Relaxed structures: Fm-3m MgO(100) on R-3m CuAlO2(01-12)

2 cells of MgO(100) on 1 of CuAlO2(01-12), with [011] along [2-1-10]; the film is strained by −0.6% and −4.2% in the plane and +1.6% along its normal. The learned potential PET-MAD placed the film on the substrate, for up to three pairs of terminations. DFT then relaxed up to 6 Å on each side of the interface, with the rest of the substrate held and the rest of the film rigid, and the same atoms of each slab alone.

The interface (8 Al, 8 Cu, 18 Mg and 34 O atoms), relaxed in r2SCAN+rVV10:
68
Lattice="2.8343 0 0 0 5.8806 0 0 0 50.4" pbc="T T F"
O 1.416 2.818 7.081
Cu 1.417 1.032 7.57
Al 2.834 3.791 7.646
O 1.416 5.087 7.991
O 2.833 3.541 9.479
Al 1.416 4.711 9.921
Cu 0.001 1.752 9.951
O 2.834 5.853 10.429
O 1.417 4.255 11.777
Cu 1.417 2.466 12.287
Al 0 5.406 12.287
O 1.417 0.677 12.805
O 0 4.937 14.126
Al 1.417 0.208 14.644
Cu 0 3.148 14.644
O 0 1.36 15.162
O 1.417 5.62 16.484
Al 0 0.891 17.002
Cu 1.417 3.832 17.002
O 1.417 2.043 17.52
O 0 0.422 18.841
Al 1.417 1.574 19.36
Cu 0 4.515 19.36
O 0 2.727 19.868
O 1.417 1.123 21.215
Al 2.834 2.295 21.722
Cu 1.417 5.201 21.657
O 1.417 3.417 22.186
O 0 1.896 23.675
Cu 0 0.068 23.777
Al 1.418 3.118 24.092
O 0 4.235 24.363
O 1.418 2.811 26.127
Mg 0 1.35 26.326
Mg 0.001 4.397 26.33
O 1.418 5.825 26.461
O 0.001 1.425 28.487
Mg 1.418 2.863 28.49
O 0.001 4.308 28.468
Mg 1.418 5.813 28.479
Mg 0.001 1.402 30.611
O 1.418 2.871 30.62
Mg 0.001 4.337 30.61
O 1.418 5.808 30.603
O 0.001 1.401 32.741
Mg 1.418 2.872 32.741
O 0.001 4.342 32.741
Mg 1.418 5.812 32.741
Mg 0.001 1.401 34.866
O 1.418 2.872 34.866
Mg 0.001 4.342 34.866
O 1.418 5.812 34.866
O 0.001 1.401 36.992
Mg 1.418 2.872 36.992
O 0.001 4.342 36.992
Mg 1.418 5.812 36.992
Mg 2.834 1.401 39.12
O 1.416 2.871 39.1
Mg 2.834 4.341 39.12
O 1.416 5.811 39.1
O 2.832 1.401 41.221
Mg 1.415 2.871 41.24
O 2.832 4.341 41.221
Mg 1.415 5.811 41.24
Mg 2.832 1.401 43.358
O 1.415 2.871 43.369
Mg 2.832 4.341 43.358
O 1.415 5.811 43.369

The strained slab of Fm-3m MgO(100) alone (18 Mg and 18 O atoms), relaxed in r2SCAN+rVV10:
36
Lattice="2.8343 0 0 0 5.8806 0 0 0 30.24" pbc="T T F"
Mg 0.002 1.428 6.615
O 1.419 2.898 6.577
Mg 0.002 4.368 6.615
O 1.419 5.838 6.577
O 0.002 1.428 8.734
Mg 1.419 2.898 8.728
O 0.002 4.368 8.734
Mg 1.419 5.838 8.728
Mg 0.003 1.428 10.864
O 1.42 2.898 10.863
Mg 0.003 4.368 10.864
O 1.42 5.838 10.863
O 0.003 1.428 12.995
Mg 1.42 2.898 12.995
O 0.003 4.368 12.995
Mg 1.42 5.838 12.995
Mg 0.003 1.428 15.12
O 1.42 2.898 15.12
Mg 0.003 4.368 15.12
O 1.42 5.838 15.12
O 0.003 1.428 17.245
Mg 1.42 2.898 17.245
O 0.003 4.368 17.245
Mg 1.42 5.838 17.245
Mg 0.001 1.427 19.374
O 1.418 2.898 19.354
Mg 0.001 4.368 19.374
O 1.418 5.838 19.354
O 0 1.427 21.475
Mg 1.417 2.897 21.494
O 0 4.368 21.475
Mg 1.417 5.838 21.494
Mg 0 1.427 23.612
O 1.417 2.898 23.623
Mg 0 4.368 23.612
O 1.417 5.838 23.623
